Relaxed point defects in Cd2GeAs4 (Pnma)

Each is one defect in a periodic cell, named by the atoms that it adds and removes. Nearby atoms may have rearranged, and its site needn't be the most stable one. Unless it was free, the lattice is the bulk crystal's, which may come from another functional.

One interstitial N atom (As32Cd16Ge8N, charge -3), loosely relaxed in r2SCAN:
57
Lattice="7.2921 -7.4665 0 -7.2921 -7.4665 0 0 0 -12.738" pbc="T T T"
As -0.719 -9.386 -12.185
As -0.712 -1.833 -12.187
Ge -3.127 -9.344 -11.702
Ge 4.172 -9.333 -11.701
As 4.383 -5.603 -11.745
As -2.311 -5.616 -11.474
Cd 0.565 -7.212 -11.242
Cd 0.537 -4.018 -11.203
Cd 0.688 -11.458 -11.087
Cd -6.604 -7.223 -11.092
As 3.202 -7.384 -10.55
As 3.194 -3.828 -10.552
As 3.352 -11.304 -10.538
As -3.944 -7.378 -10.533
N -0.899 -5.636 -10.404
As -0.292 -11.269 -8.571
As -0.268 -7.396 -8.612
As 7.006 -7.391 -8.571
As -0.258 -3.765 -8.575
Cd -2.975 -11.35 -8.072
Cd -2.888 -7.355 -8.066
Cd 4.32 -7.328 -8.065
Cd -2.889 -3.843 -8.073
Ge 0.617 -9.311 -7.373
Ge 0.624 -1.865 -7.355
As 0.79 -13.06 -7.321
As 0.791 -5.594 -7.328
As 2.982 -9.353 -6.832
As -4.303 -9.317 -6.827
As -2.97 -5.594 -5.915
As 4.326 -5.6 -5.879
As -0.794 -9.387 -5.376
As -0.793 -1.805 -5.364
Ge -0.6 -13.064 -5.276
Ge -0.618 -5.605 -5.322
Cd 3.029 -11.026 -4.68
Cd -4.258 -7.631 -4.678
Cd 2.922 -7.633 -4.723
Cd 2.919 -3.572 -4.723
As 0.348 -11.136 -4.1
As 0.276 -7.57 -4.135
As -6.94 -7.521 -4.095
As 0.273 -3.635 -4.139
As -3.294 -11.095 -2.266
As 3.99 -7.576 -2.258
As -3.37 -7.502 -2.192
As -3.371 -3.704 -2.198
Cd -0.763 -3.508 -1.65
Cd -0.702 -11.001 -1.638
Cd -0.762 -7.695 -1.645
Cd 6.582 -7.673 -1.638
Ge 3.091 -5.598 -1.136
As -4.471 -9.336 -1.041
As 2.822 -9.345 -1.036
Ge -4.237 -5.601 -0.762
As 0.728 -5.599 -0.801
As 0.539 -13.073 -0.576

One interstitial N atom (As32Cd16Ge8N, charge -1), loosely relaxed in r2SCAN:
57
Lattice="7.2921 -7.4665 0 -7.2921 -7.4665 0 0 0 -12.738" pbc="T T T"
As -0.672 -9.256 -12.295
As -0.704 -1.846 -12.189
Ge -3.053 -9.31 -11.75
Ge 4.192 -9.302 -11.685
As -2.894 -5.585 -11.733
As 4.429 -5.6 -11.737
Cd 0.553 -7.042 -11.293
Cd 0.708 -3.902 -11.152
Cd -6.649 -7.244 -11.068
Cd 0.674 -11.074 -10.904
As 3.305 -11.248 -10.486
As -4.019 -7.398 -10.538
As 3.178 -7.358 -10.548
As 3.338 -3.781 -10.532
N 0.424 -8.731 -8.964
As -0.426 -7.15 -8.864
As 6.902 -7.544 -8.604
As -0.254 -3.853 -8.627
As -0.252 -11.586 -8.488
Cd 4.215 -7.368 -8.056
Cd -2.918 -11.431 -8.026
Cd -2.981 -7.318 -8.036
Cd -2.875 -3.936 -8.024
Ge 0.729 -9.66 -7.425
As 0.878 -5.613 -7.425
Ge 0.586 -1.945 -7.419
As 0.822 -13.371 -7.325
As -4.329 -9.385 -6.902
As 3.054 -9.458 -6.776
As 4.319 -5.685 -5.861
As -2.929 -5.65 -5.869
As -0.807 -9.376 -5.481
Ge -0.544 -5.648 -5.4
As -0.809 -1.916 -5.376
Ge -0.599 -13.18 -5.313
Cd 2.974 -11.128 -4.655
Cd -4.303 -7.697 -4.728
Cd 2.971 -7.704 -4.678
Cd 2.947 -3.622 -4.747
As 0.293 -11.182 -4.201
As 0.312 -7.609 -4.209
As 0.301 -3.708 -4.156
As -6.959 -7.629 -4.098
As -3.273 -11.092 -2.275
As -3.339 -7.487 -2.216
As 4.022 -7.536 -2.215
As -3.341 -3.655 -2.185
Cd -0.649 -10.959 -1.693
Cd -0.689 -7.583 -1.733
Cd -0.711 -3.403 -1.691
Cd 6.664 -7.592 -1.605
Ge 3.103 -5.564 -1.08
As -4.442 -9.325 -1.041
As 2.836 -9.301 -1.003
Ge -4.305 -5.573 -0.995
As 0.703 -5.48 -0.727
As 0.619 -12.978 -0.436

One interstitial N atom (As32Cd16Ge8N, charge +1), loosely relaxed in r2SCAN:
57
Lattice="7.2921 -7.4665 0 -7.2921 -7.4665 0 0 0 -12.738" pbc="T T T"
N 3.102 -9.727 -12.323
As -0.668 -9.352 -12.196
As -0.557 -1.885 -12.185
As -2.862 -5.481 -11.877
Ge -3.05 -9.252 -11.719
As 4.475 -5.483 -11.703
Ge 4.516 -9.114 -11.242
Cd 0.215 -11.641 -11.128
Cd 0.774 -7.363 -11.084
Cd -6.537 -7.293 -11.092
Cd 0.748 -3.964 -11.1
As 2.992 -11.086 -11.031
As -3.93 -7.259 -10.567
As 3.337 -3.708 -10.475
As 3.382 -7.168 -10.341
As -0.291 -7.437 -8.63
As 7.048 -7.444 -8.579
As -0.251 -3.883 -8.612
As -0.31 -11.383 -8.544
Cd -2.948 -7.269 -8.076
Cd -2.958 -11.425 -7.97
Cd 4.438 -7.227 -7.91
Cd -2.73 -3.779 -7.717
Ge 0.589 -9.385 -7.453
As 0.842 -5.679 -7.353
Ge 0.644 -1.929 -7.41
As 0.87 -13.135 -7.323
As -4.289 -9.348 -6.891
As 2.961 -9.306 -6.94
As -2.943 -5.722 -5.864
As 4.347 -5.617 -5.768
As -0.813 -9.384 -5.413
As -0.811 -1.951 -5.415
Ge -0.571 -13.118 -5.305
Ge -0.572 -5.67 -5.324
Cd 2.938 -11.09 -4.849
Cd -4.365 -7.738 -4.702
Cd 2.992 -7.678 -4.669
Cd 2.957 -3.559 -4.682
As 0.323 -11.153 -4.172
As 0.333 -7.616 -4.162
As -7.012 -7.631 -4.146
As 0.311 -3.71 -4.142
As -3.27 -3.784 -2.419
As -3.312 -7.624 -2.26
As -3.303 -11.184 -2.199
As 3.949 -7.65 -2.141
Cd -0.66 -11.016 -1.672
Cd -0.674 -7.698 -1.67
Cd 6.57 -7.732 -1.67
Cd -0.709 -3.623 -1.635
As 2.602 -9.558 -1.348
Ge -4.238 -5.66 -1.162
As -4.443 -9.379 -1.002
Ge 3.061 -5.661 -0.999
As 0.654 -13.138 -0.645
As 0.673 -5.655 -0.494

One interstitial N atom (As32Cd16Ge8N, charge -2, atomic moments summing to 0.6 μB), loosely relaxed in r2SCAN:
57
Lattice="7.2921 -7.4665 0 -7.2921 -7.4665 0 0 0 -12.738" pbc="T T T"
As -0.679 -9.337 -12.202
As -0.728 -1.869 -12.191
Ge -3.061 -9.338 -11.705
As -2.831 -5.658 -11.699
As 4.462 -5.543 -11.701
Ge 4.165 -9.338 -11.633
Cd 0.39 -11.581 -11.125
Cd -6.598 -7.301 -11.114
Cd 0.373 -7.086 -11.128
Cd 0.692 -3.903 -11.113
As -3.972 -7.395 -10.507
As 3.318 -3.812 -10.505
As 2.896 -7.725 -10.256
As 2.902 -10.945 -10.246
N 1.986 -9.334 -9.672
As -0.298 -11.326 -8.568
As 6.974 -7.387 -8.616
As -0.301 -7.344 -8.567
As -0.315 -3.817 -8.613
Cd -2.928 -11.346 -7.999
Cd -2.93 -7.321 -8.001
Cd 4.331 -7.258 -8.049
Cd -2.955 -3.94 -8.039
Ge 1.075 -9.334 -7.929
As 0.831 -13.097 -7.359
As 0.831 -5.576 -7.356
Ge 0.542 -1.867 -7.424
As -4.375 -9.334 -6.906
As 3.208 -9.332 -6.681
As -2.949 -5.621 -5.841
As 4.344 -5.584 -5.842
As -0.664 -9.332 -5.673
As -0.833 -1.868 -5.364
Ge -0.58 -13.069 -5.328
Ge -0.581 -5.605 -5.325
Cd 2.921 -11.093 -4.67
Cd -4.269 -7.706 -4.708
Cd 2.923 -7.578 -4.665
Cd 3.023 -3.503 -4.71
As 0.27 -11.069 -4.23
As 0.272 -7.601 -4.22
As 0.335 -3.649 -4.151
As -6.956 -7.555 -4.149
As -3.302 -11.124 -2.221
As -3.301 -7.546 -2.22
As 3.976 -7.536 -2.202
As -3.315 -3.669 -2.209
Cd -0.654 -10.98 -1.69
Cd -0.655 -7.692 -1.685
Cd 6.601 -7.689 -1.673
Cd -0.692 -3.511 -1.674
As -4.436 -9.334 -1.01
As 2.848 -9.339 -0.982
Ge -4.184 -5.607 -0.973
Ge 3.105 -5.596 -0.972
As 0.68 -13.1 -0.607
As 0.677 -5.568 -0.607

One interstitial N atom (As64Cd32Ge16N, atomic moments summing to 0.6 μB), relaxed in r2SCAN:
113
Lattice="0 7.4665 -12.738 0 7.4665 12.738 14.5842 7.4665 0" pbc="T T T"
As 4.442 9.32 -11.734
Ge 11.534 13.054 -11.703
Cd 0.677 7.62 -11.072
Cd 7.978 11.001 -11.083
As 6.991 11.058 -8.592
As 14.266 14.926 -8.578
Cd 4.33 7.616 -8.023
Cd 4.358 11.007 -8.018
Cd 11.659 11.064 -8.018
Cd 11.63 15.083 -8.026
Ge 0.626 5.588 -7.355
As 8.106 9.263 -7.365
Ge 7.882 13.024 -7.411
As 0.841 9.151 -7.287
As 10.247 13.058 -6.852
As 2.989 5.581 -6.828
As 4.343 9.299 -5.87
As 11.617 16.764 -5.871
As 6.48 13.018 -5.369
Ge 6.708 9.277 -5.319
As 13.788 13.041 -5.34
Ge 13.98 16.741 -5.289
Cd 2.963 7.278 -4.693
Cd 2.961 11.34 -4.716
Cd 10.243 11.375 -4.703
Cd 10.238 14.749 -4.702
As 0.303 11.288 -4.195
As 0.321 3.778 -4.119
As 0.328 7.342 -4.083
As 7.635 7.327 -4.136
As 7.615 11.237 -4.141
As 7.6 14.802 -4.132
As 3.961 3.804 -2.222
As 3.987 7.366 -2.222
As 11.268 7.378 -2.227
As 3.982 11.284 -2.245
As 11.258 11.28 -2.23
As 3.957 14.844 -2.226
As 11.248 14.842 -2.219
As 11.244 18.749 -2.239
Cd 6.626 7.264 -1.652
Cd 6.613 11.356 -1.661
Cd 13.892 11.366 -1.654
Cd 6.593 14.736 -1.651
Cd 13.884 18.894 -1.714
Cd 13.882 14.744 -1.63
Ge 3.059 9.332 -1.068
Ge 10.319 16.798 -1.052
As 2.842 5.592 -0.991
Ge 10.341 9.328 -1.045
As 2.839 13.051 -1
As 10.127 13.054 -0.987
As 0.686 9.387 -0.575
As 0.668 1.864 -0.468
As 7.975 9.321 -0.489
As 7.95 16.797 -0.504
As 6.604 5.579 0.505
As 6.599 13.029 0.492
As 13.902 13.02 0.492
As 13.9 20.516 0.479
As 4.433 9.319 0.998
As 11.742 9.32 0.997
Ge 4.231 13.045 1.048
Ge 11.538 13.047 1.049
As 11.725 16.799 0.98
Ge 4.233 5.586 1.056
Cd 0.725 7.624 1.491
Cd 0.67 11 1.65
Cd 7.927 15.094 1.635
Cd 0.668 3.547 1.719
Cd 7.979 7.624 1.657
Cd 7.989 11.005 1.664
As 3.318 3.634 2.245
As 3.294 7.542 2.232
As 10.618 7.536 2.231
As 3.307 11.095 2.238
As 10.629 11.102 2.249
As 3.318 14.999 2.235
As 10.569 15.009 2.173
As 10.615 18.575 2.238
As 14.002 15.509 3.846
N 14.529 13.82 3.856
As 6.963 7.509 4.136
As 6.963 11.07 4.136
As 6.962 14.965 4.13
As 14.327 10.882 4.212
As 14.289 18.664 4.165
Cd 4.324 7.611 4.708
Cd 4.324 11 4.714
Cd 11.692 11.007 4.714
Cd 11.329 15.241 4.706
Ge 0.644 5.391 5.27
Ge 7.893 13.017 5.319
As 8.09 9.29 5.373
As 0.8 9.387 5.361
As 2.994 5.569 5.881
As 10.267 13.035 5.861
As 4.321 9.297 6.859
As 11.617 16.805 6.889
As 13.776 13.077 7.289
Ge 6.688 9.29 7.414
As 6.496 13.024 7.361
Ge 13.997 16.784 7.395
Cd 2.947 7.269 8.028
Cd 2.955 11.332 8.036
Cd 10.25 11.342 8.018
Cd 10.274 14.718 8.029
As 0.312 7.356 8.574
As 7.615 11.24 8.599
Cd 6.594 11.372 11.078
Cd 13.913 14.763 11.072
Ge 3.033 9.323 11.707
As 10.126 13.068 11.738
